Relaxed point defects in Cs2Sn2ICl5 (Amm2)

Each is one defect in a periodic cell, named by the atoms that it adds and removes. Nearby atoms may have rearranged, and its site needn't be the most stable one. Unless it was free, the lattice is the bulk crystal's, which may come from another functional.

One Cl vacancy (Cl24Cs10I5Sn10, charge +1), loosely relaxed in r2SCAN+rVV10:
49
Lattice="0 11.7347 0 5.5489 0 11.1325 11.0978 5.8673 -5.5662" pbc="T T T"
Cl 8.475 5.786 -3.351
Sn 8.496 8.557 -3.026
Sn 8.299 14.787 -2.95
Cl 11.099 14.748 -2.802
I 8.267 11.644 -2.721
Cl 8.4 8.22 -0.49
Cl 2.722 8.399 -0.479
Cl 2.805 3.495 -0.404
Cl 8.297 15.069 -0.381
Cs 5.541 5.883 -0.297
Cs 11.103 5.684 -0.212
Cs 5.516 11.751 0.022
Cs 11.08 12.042 -0.001
Cl 2.662 11.654 2.223
Cl 8.334 11.822 2.298
Cl 13.874 11.849 2.271
Cl 5.113 2.628 2.473
Sn 8.35 9.033 2.53
Cl 5.531 9.121 2.541
Cl 11.086 9.229 2.521
Sn 2.574 2.692 2.563
Sn 2.806 8.912 2.576
Sn 13.862 9.057 2.556
Cl 10.992 14.528 2.58
Sn 8.291 14.558 2.618
Sn 13.878 14.576 2.556
I 2.776 5.788 2.844
I 8.329 5.892 2.846
I 13.888 5.927 2.841
Cl 2.679 2.343 5.098
Cl 2.85 9.202 5.148
Cl 8.296 9.278 5.104
Cl 13.829 9.37 5.11
Cl 13.942 14.281 5.125
Cl 8.355 2.526 5.159
Cs 5.554 11.749 5.227
Cs 11.104 11.76 5.216
Cs 5.544 5.952 5.532
Cs 11.128 5.747 5.575
Cl 8.296 5.925 7.83
Cl 11.519 8.433 8.015
Cl 5.665 8.624 8.033
Cl 5.552 3.328 8.053
Sn 8.365 8.673 8.076
Sn 8.308 3.163 8.172
Cl 11.114 3.296 8.177
I 8.328 11.766 8.368
Cs 5.547 5.904 10.677
Cs 5.563 11.018 11.014

One Cl vacancy (Cl24Cs10I5Sn10, charge -1), loosely relaxed in r2SCAN+rVV10:
49
Lattice="0 11.7347 0 5.5489 0 11.1325 11.0978 5.8673 -5.5662" pbc="T T T"
Cl 8.355 5.87 -3.427
Sn 8.323 8.613 -3.019
Sn 8.325 14.863 -3.014
Cl 11.053 14.949 -2.966
Cl 11.04 8.494 -2.943
I 8.237 11.735 -2.597
Cl 2.751 3.357 -0.472
Cl 8.29 8.195 -0.469
Cl 2.763 8.376 -0.475
Cl 8.32 15.292 -0.468
Cs 11.135 5.864 -0.356
Cs 5.46 5.858 -0.235
Cs 11.221 11.745 -0.126
Cs 5.403 11.717 0.128
Cs 0.174 11.721 0.158
Cl 8.384 11.736 2.09
Cl 13.855 11.752 2.181
Sn 2.773 2.409 2.535
Sn 8.329 8.997 2.513
Sn 13.889 8.986 2.549
Cl 11.126 9.121 2.528
Sn 2.78 9.331 2.526
Cl 11.125 14.353 2.531
Sn 8.324 14.472 2.512
Sn 13.887 14.506 2.549
Cl 5.603 2.603 2.591
Cl 5.61 9.149 2.603
I 2.782 5.876 2.686
I 8.322 5.871 2.924
I 13.958 5.883 3.027
Cl 8.368 9.403 5.063
Cl 13.893 9.407 5.119
Cs 11.132 11.738 5.134
Cl 8.359 14.081 5.067
Cl 13.87 14.104 5.125
Cl 2.783 2.348 5.182
Cl 2.769 9.364 5.172
Cs 5.514 11.736 5.205
Cs 5.435 5.851 5.485
Cs 11.079 5.855 5.619
Cl 8.265 5.863 7.815
Sn 8.317 3.114 8.105
Cl 5.556 3.295 8.11
Cl 5.549 8.431 8.135
Sn 8.318 8.618 8.096
Cl 11.075 3.328 8.17
Cl 11.067 8.413 8.162
I 8.32 11.717 8.403
Cs 5.627 5.877 10.87

One I vacancy (Cl25Cs10I4Sn10, charge +1), relaxed in r2SCAN+rVV10:
49
Lattice="0 11.7347 0 5.5489 0 11.1325 11.0978 5.8673 -5.5662" pbc="T T T"
Cl 8.353 5.878 -3.334
Cl 11.11 8.537 -3.01
Sn 8.303 8.63 -3.032
Sn 8.31 14.842 -3.036
Cl 11.096 14.936 -3.034
I 8.231 11.733 -2.874
Cs 10.981 5.866 -0.572
Cl 8.328 8.428 -0.475
Cl 8.334 15.062 -0.484
Cl 2.752 3.266 -0.384
Cl 2.776 8.457 -0.385
Cs 5.523 5.856 -0.26
Cs 5.519 11.716 -0.055
Cs 10.892 11.708 -0.066
Cs 0.13 11.757 0.083
Cl 13.905 11.722 2.112
Cl 2.861 11.739 2.251
Cl 8.198 11.735 2.36
Sn 8.334 8.973 2.547
Sn 13.867 9.047 2.536
Cl 11.153 14.157 2.544
Sn 13.868 14.403 2.517
Sn 8.336 14.497 2.535
Sn 2.789 2.761 2.612
Cl 5.594 2.76 2.556
Sn 2.79 8.979 2.612
Cl 5.577 8.982 2.553
Cl 11.135 9.305 2.566
I 8.553 5.874 2.699
I 2.77 5.871 2.99
Cs 5.66 11.74 4.989
Cl 8.328 2.65 5.119
Cl 8.319 9.104 5.123
Cl 13.851 9.246 5.073
Cl 13.836 14.253 5.059
Cl 2.782 2.293 5.161
Cl 2.78 9.464 5.153
Cs 10.984 11.74 5.275
Cs 5.786 5.837 5.488
Cs 10.993 5.847 5.719
Cl 8.343 5.861 8.037
Sn 8.311 3.104 8.175
Cl 11.068 3.221 8.189
Cl 5.503 3.355 8.168
Cl 5.521 8.345 8.179
Cl 11.084 8.483 8.18
Sn 8.309 8.615 8.172
I 8.228 11.715 8.304
Cs 5.651 5.868 10.902

One Cs vacancy (Cl25Cs9I5Sn10, charge -1), relaxed in r2SCAN+rVV10:
49
Lattice="0 11.7347 0 5.5489 0 11.1325 11.0978 5.8673 -5.5662" pbc="T T T"
Cl 8.416 5.862 -3.1
Sn 8.357 8.611 -3.02
Sn 8.361 14.833 -3.007
I 8.059 11.72 -2.711
Cl 11.114 8.875 -2.528
Cl 11.093 14.563 -2.504
Cl 2.904 3.517 -0.502
Cs 5.584 5.871 -0.472
Cl 2.893 8.215 -0.514
Cl 8.144 8.412 -0.457
Cl 8.13 15.066 -0.451
Cs 11.088 5.857 -0.443
Cs 11.097 11.706 -0.169
Cs 5.377 11.748 0.085
Cl 8.31 11.734 2.14
Cl 13.823 11.721 2.128
Cl 5.531 2.579 2.544
Sn 8.312 8.997 2.53
Cl 5.509 9.146 2.521
Cl 11.074 9.152 2.54
Cl 11.092 14.294 2.516
Sn 8.315 14.468 2.526
Sn 2.733 2.756 2.568
Sn 2.73 8.984 2.566
Sn 13.882 8.999 2.573
Cl 2.696 11.744 2.589
Sn 13.881 14.458 2.561
I 2.968 5.876 2.727
I 13.82 5.853 2.695
I 8.408 5.871 2.854
Cl 2.962 2.666 5.124
Cl 2.952 9.1 5.116
Cl 8.261 9.358 5.077
Cl 13.813 9.422 5.104
Cl 8.278 14.132 5.086
Cl 13.794 14.073 5.102
Cs 5.507 11.735 5.218
Cs 11.036 11.733 5.218
Cs 5.562 5.833 5.553
Cs 11.28 5.824 5.555
Cl 8.408 5.86 7.673
Cl 11.13 3.26 7.997
Cl 11.146 8.434 7.979
Sn 8.325 3.108 8.104
Cl 5.572 8.321 8.13
Sn 8.325 8.611 8.089
Cl 5.553 3.393 8.15
I 8.304 11.72 8.412
Cs 5.581 5.868 10.815

One interstitial Cl atom (Cl26Cs10I5Sn10, charge -1), relaxed in r2SCAN+rVV10:
51
Lattice="0 11.7347 0 5.5489 0 11.1325 11.0978 5.8673 -5.5662" pbc="T T T"
Cl 11.073 14.986 -3.966
Cl 8.314 5.962 -3.6
Sn 8.418 14.941 -3.15
Sn 8.268 8.688 -3.089
Cl 10.953 8.642 -2.876
I 8.277 11.801 -2.649
Cl 8.373 3.789 -0.583
Cl 11.784 14.281 -0.612
Cl 2.66 3.375 -0.54
Cl 8.184 8.318 -0.503
Cs 5.503 5.857 -0.442
Cl 3.064 8.433 -0.4
Cs 11.115 10.914 -0.137
Cs 5.436 11.396 -0.059
Cs 0.149 0.438 0.005
Cs 11.057 5.96 0.017
Cl 8.573 11.633 2.226
Cl 13.642 11.624 2.221
Cl 5.687 9.095 2.349
Cl 5.42 2.291 2.386
Sn 8.395 14.485 2.391
Sn 2.799 2.612 2.535
Sn 13.858 14.429 2.474
Sn 8.235 8.904 2.556
Sn 13.952 8.906 2.561
Cl 10.928 14.965 2.74
I 2.968 5.727 2.765
I 7.932 5.776 2.835
I 14.169 5.781 2.821
Cl 11.257 8.66 2.798
Cl 2.526 11.618 2.755
Sn 2.447 8.801 3.158
Cl 8.343 14.182 4.978
Cl 2.775 2.583 5.125
Cl 8.173 9.231 5.115
Cl 14.189 9.287 5.121
Cs 11.061 11.577 5.13
Cl 13.523 14.105 5.087
Cs 5.679 11.943 5.195
Cs 11.068 5.684 5.34
Cl 3.996 9.049 5.357
Cs 5.521 6.034 5.733
Cl 8.425 5.906 7.83
Cl 5.64 3.285 7.926
Cl 10.934 8.625 7.854
Sn 8.388 3.143 8.022
Cl 11.137 3.324 8.113
Sn 8.278 8.636 8.202
I 8.324 11.773 8.32
Cl 5.357 8.264 8.54
Cs 5.586 5.971 11.042

One interstitial I atom (Cl25Cs10I6Sn10, charge +1), relaxed in r2SCAN+rVV10:
51
Lattice="0 11.7347 0 5.5489 0 11.1325 11.0978 5.8673 -5.5662" pbc="T T T"
Cs 11.296 5.852 -5.104
Cl 8.337 5.872 -3.207
Sn 8.299 8.68 -3.022
Cl 11.055 14.728 -2.98
Sn 8.3 14.775 -3.026
Cl 11.123 8.711 -2.949
Cl 5.518 8.744 -2.728
I 8.193 11.735 -2.699
Cs 11.118 5.855 -0.786
Cl 8.461 8.343 -0.486
Cl 8.441 15.137 -0.488
Cl 2.488 2.903 -0.393
Cl 2.482 8.843 -0.396
Cs 5.158 11.719 -0.367
Cs 10.987 11.701 -0.242
Cs 5.724 5.854 -0.106
Cl 13.951 11.746 1.631
Cl 7.924 11.736 1.923
Cl 2.994 11.733 2.385
Cl 5.651 3.046 2.461
Cl 5.592 8.703 2.459
Sn 8.453 9.073 2.477
Sn 13.84 14.254 2.546
Sn 8.452 14.407 2.464
Sn 2.869 2.799 2.631
Sn 2.872 8.925 2.631
Sn 13.857 9.239 2.555
Cl 11.078 9.732 2.639
Cl 11.119 13.735 2.618
I 2.838 5.863 2.821
I 9.172 5.867 2.809
I 12.459 5.88 2.786
Cs 5.661 11.745 4.663
Cl 8.288 2.496 5.048
Cl 8.273 9.288 5.049
Cl 13.872 9.696 5.06
Cl 13.866 13.826 5.065
Cl 2.9 2.417 5.165
Cs 5.873 5.838 5.213
Cl 2.888 9.33 5.163
Cs 10.924 11.748 5.603
Cs 10.901 5.81 6.27
Cl 5.527 3.781 8.099
Cl 5.56 7.965 8.081
I 7.519 11.743 8.14
Sn 8.149 3.154 8.214
Sn 8.15 8.572 8.209
I 4.172 11.751 8.244
Cl 11.001 2.913 8.393
Cl 8.535 5.872 8.709
Cs 5.649 5.882 11.068

One interstitial I atom (Cl25Cs10I6Sn10, charge -1), relaxed in r2SCAN+rVV10:
51
Lattice="0 11.7347 0 5.5489 0 11.1325 11.0978 5.8673 -5.5662" pbc="T T T"
Cl 10.965 15.238 -3.73
Cl 8.294 6.13 -3.624
Sn 8.395 15.005 -3.259
Cl 11.167 8.692 -3.056
Sn 8.232 8.793 -3.121
I 8.402 11.965 -2.52
Cl 8.206 3.872 -0.715
Cs 10.929 6.089 -0.633
Cl 2.745 3.265 -0.511
Cs 5.445 5.993 -0.477
Cl 8.258 8.333 -0.536
Cl 2.854 8.471 -0.382
I 11.744 14.204 -0.232
Cs 11.057 10.59 -0.068
Cs 5.425 11.658 -0.055
Cs 0.127 5.957 -0.008
Cl 5.542 8.972 2.045
Cl 13.62 11.539 2.156
Cl 8.531 11.753 2.339
Cl 5.653 2.471 2.355
Sn 8.536 14.492 2.411
Sn 2.913 2.666 2.489
Sn 13.685 14.3 2.501
Sn 13.834 8.832 2.586
Sn 8.163 8.917 2.571
Cl 2.77 11.678 2.59
I 8.075 5.856 2.74
I 13.949 5.691 2.777
I 3.023 5.764 2.788
Cl 11.047 8.706 3.014
Sn 2.785 8.812 3.151
Cl 11.085 14.622 3.43
Cl 8.08 2.687 4.971
Cl 2.806 2.54 5.098
Cl 7.977 9.197 5.107
Cl 14.101 9.305 5.112
Cl 13.88 13.745 5.069
Cs 5.614 12.009 5.24
Cl 4.239 8.9 5.261
Cs 11.073 11.561 5.261
Cs 10.974 5.917 5.41
Cs 5.584 5.715 5.724
Cl 11.103 8.633 7.932
Sn 8.356 3.098 8.024
Cl 10.969 3.225 7.979
Cl 8.398 5.887 7.959
Cl 5.442 3.064 8.06
Sn 8.139 8.599 8.227
I 8.34 11.756 8.239
Cl 5.546 8.19 8.449
Cs 5.648 0.488 10.981

One interstitial Cs atom (Cl25Cs11I5Sn10, charge +1), relaxed in r2SCAN+rVV10:
51
Lattice="0 11.7347 0 5.5489 0 11.1325 11.0978 5.8673 -5.5662" pbc="T T T"
Cl 8.224 5.922 -3.601
Sn 8.374 14.912 -3.126
Cl 11.346 15.314 -3.088
Cl 10.976 8.347 -3.025
Sn 8.251 8.584 -3.048
I 8.658 11.794 -2.517
Cl 8.313 3.665 -0.542
Cs 5.491 5.887 -0.48
Cl 8.245 8.035 -0.502
Cl 2.754 8.248 -0.501
Cl 3.046 3.301 -0.364
Cs 11.153 5.918 -0.238
Cs 11.204 13.597 -0.081
Cs 0.174 0.232 -0.039
Cs 11.01 9.985 -0.03
Cs 5.738 12.319 -0.04
Cl 13.325 11.581 2.099
Cl 2.946 11.858 2.094
Cl 8.904 11.955 2.154
Cl 5.803 9.694 2.43
Sn 2.921 9.157 2.482
Sn 2.818 2.819 2.592
Sn 8.343 2.986 2.631
Sn 8.312 9.126 2.577
Sn 13.943 14.409 2.579
Sn 13.884 8.879 2.72
Cl 5.451 2.763 2.764
I 14.161 5.726 2.941
I 7.852 6.076 2.927
Cl 10.944 15.11 2.945
Cl 11.292 8.452 2.984
I 2.579 5.97 3.099
Cl 2.939 9.608 5.041
Cl 8.325 9.512 5.069
Cl 13.943 13.943 5.078
Cl 2.807 2.33 5.189
Cl 8.233 2.602 5.16
Cl 13.956 9.486 5.186
Cs 11.093 11.802 5.181
Cs 5.627 11.852 5.348
Cs 10.981 5.863 5.425
Cs 5.38 5.307 5.733
Cl 8.36 5.755 7.855
Cl 10.961 8.433 8.021
Cl 11.299 14.795 8.049
Cl 5.367 8.054 8.059
Sn 8.311 8.531 8.08
Sn 8.387 3.023 8.182
Cl 5.743 3.084 8.443
I 8.467 11.638 8.42
Cs 5.706 5.792 10.918

One interstitial Sn atom (Cl25Cs10I5Sn11, charge +2), relaxed in r2SCAN+rVV10:
51
Lattice="0 11.7347 0 5.5489 0 11.1325 11.0978 5.8673 -5.5662" pbc="T T T"
Cl 8.562 5.493 -3.877
Cl 11.17 14.586 -3.814
Sn 8.168 14.651 -3.384
Sn 8.276 8.529 -2.974
I 8.319 11.498 -2.705
Cl 11.165 8.375 -2.535
Sn 11.12 16.615 -2.294
Cl 9.161 15.384 -0.848
Cl 12.814 15.415 -0.658
Cl 2.66 3.48 -0.535
Cl 8.008 8.303 -0.401
Cs 5.543 5.721 -0.339
Cl 3.246 8.359 -0.295
Cs 5.609 11.351 0.019
Cs 11.039 12.168 0.019
Cs 11.022 6.607 0.766
Cl 2.534 11.322 1.867
Cl 13.772 11.721 2.237
Cl 5.607 2.404 2.418
Sn 2.99 8.709 2.351
Cl 8.418 11.677 2.404
Sn 13.8 14.62 2.44
Sn 8.251 14.518 2.455
Sn 2.758 2.603 2.612
Sn 13.868 9.077 2.604
Sn 8.303 9.024 2.708
Cl 11.156 14.732 2.687
I 7.946 5.816 2.843
I 2.77 5.579 2.911
Cl 5.533 9.279 2.932
I 14.015 5.844 2.965
Cl 11.089 9.128 2.954
Cl 8.327 2.579 4.973
Cl 13.788 14.106 4.968
Cl 2.963 2.271 5.127
Cl 14.121 9.405 5.117
Cs 11.068 11.768 5.246
Cl 8.271 9.193 5.279
Cs 10.964 5.754 5.433
Cs 5.718 11.877 5.429
Cs 5.508 5.949 5.696
Cl 8.299 5.975 7.864
Cl 11.177 8.388 7.895
Cl 5.576 3.228 8.009
Sn 8.304 3.196 8.055
Sn 8.34 8.707 8.12
Cl 11.179 3.357 8.196
Cl 5.641 8.599 8.169
I 8.478 11.843 8.366
Cs 5.613 5.966 10.58
Cs 5.657 0.991 10.822

Sn in place of one Cl atom (Cl24Cs10I5Sn11, charge +1), loosely relaxed in r2SCAN+rVV10:
50
Lattice="0 11.7347 0 5.5489 0 11.1325 11.0978 5.8673 -5.5662" pbc="T T T"
Cl 8.461 5.418 -3.466
Sn 9.121 8.369 -3.239
Sn 8.33 14.646 -3.032
Cl 11.11 14.763 -2.848
I 8.758 11.282 -2.531
Sn 11.038 9.479 -1.153
Cs 5.678 5.912 -0.663
Cl 13.35 7.804 -0.743
Cl 8.589 7.895 -0.716
Cl 2.962 3.658 -0.453
Cl 2.873 8.306 -0.513
Cl 8.199 15.003 -0.432
Cs 11.016 5.416 0.038
Cs 5.724 11.767 -0.005
Cs 11.089 13.011 0.147
Cl 2.746 11.274 1.992
Sn 2.444 2.411 2.211
Cl 13.702 11.913 2.168
Sn 13.903 9.136 2.441
Cl 8.55 11.959 2.366
Cl 4.995 2.474 2.527
Sn 2.943 8.751 2.499
Sn 8.506 9.081 2.48
Cl 5.564 9.191 2.476
Sn 13.89 14.63 2.593
Sn 8.117 2.895 2.705
I 8.063 6.064 2.731
I 14.102 6.019 2.852
Cl 11.083 8.755 2.999
Cl 10.711 14.918 2.974
I 2.2 5.36 3.055
Cl 14.012 9.565 4.919
Cl 8.227 9.344 4.997
Cl 2.92 9.184 5.089
Cl 14.033 14.192 5.138
Cl 7.948 2.575 5.222
Cs 5.505 11.705 5.22
Cs 11.075 11.779 5.207
Cs 11.156 6.022 5.414
Cs 5.458 6.118 5.528
Cl 8.391 5.905 7.679
Cl 11.099 3.236 7.864
Cl 5.5 3.48 7.958
Cl 11.092 8.58 8.008
Sn 8.554 8.68 8.02
Sn 8.36 3.189 8.091
Cl 5.348 8.597 8.075
I 8.461 11.782 8.43
Cs 5.672 5.927 10.582
Cs 5.655 10.804 10.912

Sn in place of one Cl atom (Cl24Cs10I5Sn11, charge -1, atomic moments summing to 1 μB), loosely relaxed in r2SCAN+rVV10:
50
Lattice="0 11.7347 0 5.5489 0 11.1325 11.0978 5.8673 -5.5662" pbc="T T T"
Cl 8.558 5.831 -3.449
Sn 8.331 8.557 -2.977
Cl 11.05 8.587 -2.986
Sn 8.447 14.833 -3.015
I 8.268 11.678 -2.748
Cl 11.097 14.632 -2.592
Cl 2.761 3.49 -0.472
Cs 11.133 5.802 -0.473
Cl 2.728 8.068 -0.44
Cl 8.435 8.161 -0.416
Cl 8.259 15.24 -0.405
Cs 5.652 12.796 -0.244
Cs 11.133 11.724 -0.113
Cs 5.571 5.967 -0.013
Sn 2.716 11.598 1.608
Cl 14.069 11.738 2.237
Cl 8.013 11.753 2.173
Sn 13.806 8.987 2.522
Cl 11.093 14.066 2.5
Sn 2.776 2.575 2.639
Sn 8.291 8.992 2.565
Cl 11.128 9.387 2.555
Sn 8.371 14.481 2.562
Sn 13.892 14.48 2.579
I 2.632 5.721 2.668
Sn 2.809 8.947 2.692
Cl 5.585 2.97 2.79
I 13.499 5.861 2.756
Cl 5.623 8.571 2.82
I 8.638 5.884 2.872
Cl 8.408 9.355 5.111
Cs 5.576 11.688 5.141
Cl 8.46 14.137 5.121
Cl 13.922 9.227 5.191
Cl 13.826 14.176 5.232
Cl 2.711 2.579 5.299
Cs 5.459 5.82 5.294
Cl 2.897 9.091 5.344
Cs 11.163 11.719 5.264
Cs 11.119 5.761 5.74
Cl 8.085 5.902 7.623
Cl 5.57 3.068 8.041
Sn 8.334 3.135 8.094
Cl 11.137 3.365 8.211
Cl 11.065 8.201 8.247
Sn 8.326 8.579 8.196
Cl 5.522 8.692 8.193
I 8.462 11.76 8.33
Cs 5.342 0.709 10.691
Cs 5.506 5.869 10.756

Sn in place of one Cl atom (Cl24Cs10I5Sn11, charge +2, atomic moments summing to 0.5 μB), relaxed in r2SCAN+rVV10:
50
Lattice="0 11.7347 0 5.5489 0 11.1325 11.0978 5.8673 -5.5662" pbc="T T T"
Cl 8.224 5.544 -3.602
Sn 8.564 8.314 -3.375
Sn 8.324 14.687 -3.002
Cl 10.935 15.016 -2.722
I 8.818 11.368 -2.557
Sn 11.112 9.475 -1.253
Cl 8.72 7.855 -0.76
Cs 5.658 5.951 -0.564
Cl 13.345 7.869 -0.623
Cl 2.829 8.295 -0.576
Cl 3.149 3.486 -0.354
Cl 8.111 15.004 -0.422
Cs 5.773 11.962 0.018
Cs 11.097 13.011 0.144
Cs 11.067 5.442 0.202
Cl 2.815 11.421 1.993
Sn 2.54 2.489 2.248
Cl 13.748 11.994 2.224
Cl 5.426 9.042 2.408
Sn 8.426 9.039 2.422
Sn 13.879 9.094 2.427
Cl 8.633 11.901 2.425
Sn 2.869 8.846 2.505
Sn 14.027 14.617 2.627
Cl 5.039 2.564 2.673
I 7.997 5.983 2.694
Cl 10.959 8.626 2.698
Sn 8.227 14.595 2.738
I 14.09 6.072 2.919
Cl 10.856 14.886 2.994
I 2.264 5.49 3.078
Cl 8.22 9.244 4.956
Cl 13.856 9.524 4.966
Cl 2.927 9.196 5.082
Cl 14.224 14.191 5.135
Cs 5.513 11.733 5.238
Cs 11.078 11.812 5.206
Cl 8.049 2.619 5.27
Cs 10.94 5.989 5.32
Cs 5.451 6.073 5.499
Cl 10.96 3.163 7.771
Cl 8.311 5.83 7.782
Cl 5.384 3.425 7.922
Cl 11.544 8.501 7.93
Cl 5.643 8.631 8.04
Sn 8.44 8.614 8.01
Sn 8.373 3.097 8.13
I 8.496 11.663 8.383
Cs 5.694 5.807 10.568
Cs 5.663 10.909 10.974

Sn in place of one I atom (Cl25Cs10I4Sn11, charge -3), relaxed in r2SCAN+rVV10:
50
Lattice="0 11.7347 0 5.5489 0 11.1325 11.0978 5.8673 -5.5662" pbc="T T T"
Cl 8.291 5.853 -3.289
Cl 11.121 8.353 -3.002
Sn 8.356 8.639 -3.014
Sn 8.357 14.809 -2.979
Cl 11.105 15.08 -3.014
I 8.557 11.717 -2.458
Cl 2.713 3.731 -0.598
Cl 2.725 8.067 -0.595
Cs 5.605 5.876 -0.398
Cs 11.121 5.904 -0.246
Cl 8.296 8.195 -0.212
Cl 8.358 15.313 -0.218
Cs 5.625 11.682 0.007
Cs 11.471 11.755 0.211
Cl 8.432 11.726 1.98
Cl 2.732 11.754 2.071
Sn 2.761 2.753 2.382
Sn 2.757 9 2.389
Cl 5.454 2.435 2.531
Sn 13.879 8.483 2.532
Cl 10.94 9.057 2.471
Cl 5.452 9.247 2.533
Cl 10.935 14.4 2.548
Sn 13.874 14.969 2.518
Sn 8.333 8.974 2.554
Cl 13.863 11.729 2.596
Sn 8.328 14.482 2.553
I 2.784 5.888 2.718
Sn 13.844 5.859 2.841
I 8.087 5.857 3.175
Cl 2.758 2.606 4.942
Cl 2.736 9.203 4.935
Cs 11.344 11.718 4.977
Cl 8.389 9.631 5.151
Cl 8.384 13.85 5.153
Cs 5.477 11.742 5.347
Cs 11.211 5.737 5.529
Cl 13.897 9.22 5.488
Cl 13.866 14.27 5.494
Cs 16.481 5.833 5.552
Cs 5.15 5.872 5.761
Cl 8.313 5.917 7.474
Cl 5.723 8.521 7.948
Sn 8.326 3.138 7.999
Cl 5.722 3.256 7.975
Sn 8.333 8.637 7.981
Cl 11.195 3.242 8.218
Cl 11.203 8.469 8.152
I 8.335 11.776 8.638
Cs 5.315 5.891 10.508

Sn in place of one I atom (Cl25Cs10I4Sn11, charge -2, atomic moments summing to 0.4 μB), loosely relaxed in r2SCAN+rVV10:
50
Lattice="0 11.7347 0 5.5489 0 11.1325 11.0978 5.8673 -5.5662" pbc="T T T"
Cl 8.283 5.859 -3.287
Sn 8.34 8.6 -3.035
Sn 8.347 14.849 -2.998
Cl 11.11 8.33 -2.946
Cl 11.1 15.091 -2.948
I 8.505 11.717 -2.684
Cl 2.699 3.604 -0.526
Cl 2.742 8.209 -0.523
Cs 5.558 5.876 -0.392
Cl 8.275 8.276 -0.371
Cl 8.346 15.227 -0.367
Cs 11.073 5.906 -0.211
Cs 5.636 11.67 -0.032
Cs 11.385 11.769 0.19
Cl 8.396 11.726 2.064
Cl 2.773 11.752 2.069
Sn 2.767 2.733 2.469
Sn 13.875 8.582 2.547
Sn 2.771 9.019 2.477
Sn 8.333 8.981 2.545
Cl 10.969 9.093 2.467
Cl 10.963 14.37 2.549
Sn 13.874 14.905 2.53
Cl 5.471 2.453 2.564
Cl 5.475 9.228 2.579
Cl 13.865 11.741 2.611
Sn 8.327 14.474 2.55
I 2.789 5.881 2.797
Sn 13.846 5.877 2.858
I 8.108 5.86 3.049
Cl 2.773 2.469 5.033
Cl 2.766 9.351 5.026
Cs 11.325 11.703 5.01
Cl 8.382 9.503 5.107
Cl 8.404 13.986 5.12
Cl 13.903 9.068 5.227
Cl 13.874 14.442 5.225
Cs 5.542 11.757 5.37
Cs 11.139 5.654 5.535
Cs 16.544 17.549 5.558
Cs 5.247 5.898 5.766
Cl 8.321 5.918 7.635
Cl 5.689 3.265 8.009
Cl 5.692 8.507 8.036
Sn 8.329 8.641 8.038
Sn 8.316 3.13 8.06
Cl 11.184 8.454 8.141
Cl 11.179 3.236 8.246
I 8.359 11.77 8.534
Cs 5.347 5.891 10.539

Sn in place of one Cs atom (Cl25Cs9I5Sn11, charge +1), loosely relaxed in r2SCAN+rVV10:
50
Lattice="0 11.7347 0 5.5489 0 11.1325 11.0978 5.8673 -5.5662" pbc="T T T"
Cl 8.517 5.955 -3.485
Sn 8.239 14.775 -3.199
Sn 8.264 8.782 -3.083
Cl 11.045 15.43 -2.886
Cl 11.055 8.204 -2.758
I 8.355 11.834 -2.344
Sn 10.103 5.858 -1.27
Cl 8.256 3.965 -0.62
Cl 2.784 3.103 -0.492
Cl 8.26 7.808 -0.539
Cl 2.736 8.633 -0.447
Cs 5.264 5.876 -0.248
Cs 0.298 0.224 -0.118
Cs 5.364 11.632 0.08
Cs 11.296 11.497 0.162
Cl 8.252 11.664 2.246
Cl 5.513 2.761 2.393
Cl 5.502 8.847 2.38
Cl 13.966 11.677 2.396
Sn 8.333 8.89 2.516
Sn 8.359 14.429 2.452
Sn 2.842 2.745 2.626
I 2.465 5.847 2.572
Sn 13.877 8.875 2.605
Sn 2.813 8.965 2.641
Cl 2.985 11.723 2.626
Cl 11.094 14.207 2.574
Sn 13.85 14.455 2.579
Cl 11.089 9.02 2.766
I 8.253 5.808 2.864
I 13.945 5.805 2.955
Cl 8.201 9.162 5.041
Cl 8.243 14.163 4.977
Cs 11.038 11.705 5.128
Cl 3.07 2.905 5.195
Cl 3.085 8.83 5.201
Cl 13.928 9.222 5.227
Cs 5.519 11.711 5.236
Cl 13.864 14.034 5.188
Cs 5.385 5.866 5.469
Cs 10.983 6.115 5.498
Cl 11.15 3.372 7.974
Cl 8.231 5.866 8.029
Sn 8.303 3.095 8.06
Cl 11.161 8.499 8.128
Sn 8.256 8.635 8.111
Cl 5.565 3.062 8.186
Cl 5.556 8.553 8.16
I 8.469 11.726 8.155
Cs 5.561 5.835 10.576

Sb in place of one Sn atom (Cl25Cs10I5SbSn9, charge +1), relaxed in r2SCAN+rVV10:
50
Lattice="0 11.7347 0 5.5489 0 11.1325 11.0978 5.8673 -5.5662" pbc="T T T"
Cl 8.321 5.839 -3.199
Cl 11.255 8.478 -3.069
Sn 8.296 8.606 -3.03
Sn 8.325 14.819 -2.98
Cl 11.116 14.976 -2.988
I 8.338 11.702 -2.828
Cl 8.322 8.418 -0.476
Cs 5.585 5.843 -0.398
Cs 11.043 5.826 -0.357
Cl 2.78 8.408 -0.421
Cl 8.36 14.974 -0.379
Cl 2.784 3.214 -0.319
Cs 5.588 11.715 -0.036
Cs 11.041 11.866 0.026
Cl 2.784 11.704 2.249
Cl 13.886 11.776 2.287
Cl 8.297 11.772 2.397
Sb 2.771 2.744 2.508
Sn 13.872 9.035 2.523
Cl 11.086 9.187 2.539
Cl 5.405 2.665 2.553
Sn 2.787 8.977 2.572
Sn 8.343 9.01 2.56
Cl 5.519 9.117 2.572
Cl 11.02 14.424 2.606
Sn 8.347 14.539 2.605
Sn 13.891 14.54 2.57
I 2.765 5.703 2.744
I 13.862 5.906 2.744
I 8.344 5.895 2.754
Cl 2.757 2.469 4.981
Cl 13.867 9.263 5.047
Cl 2.775 9.205 5.123
Cl 8.325 9.175 5.127
Cl 13.894 14.342 5.141
Cl 8.325 2.661 5.227
Cs 5.602 11.69 5.222
Cs 11.091 11.74 5.217
Cs 16.607 17.508 5.53
Cs 11.099 5.759 5.567
Cs 5.616 5.914 5.574
Cl 8.341 5.841 7.943
Sn 8.322 3.079 8.146
Cl 5.552 3.268 8.109
Cl 5.552 8.547 8.13
Cl 11.174 8.501 8.106
Sn 8.327 8.614 8.137
Cl 11.1 3.198 8.161
I 8.311 11.701 8.333
Cs 5.531 5.869 10.726
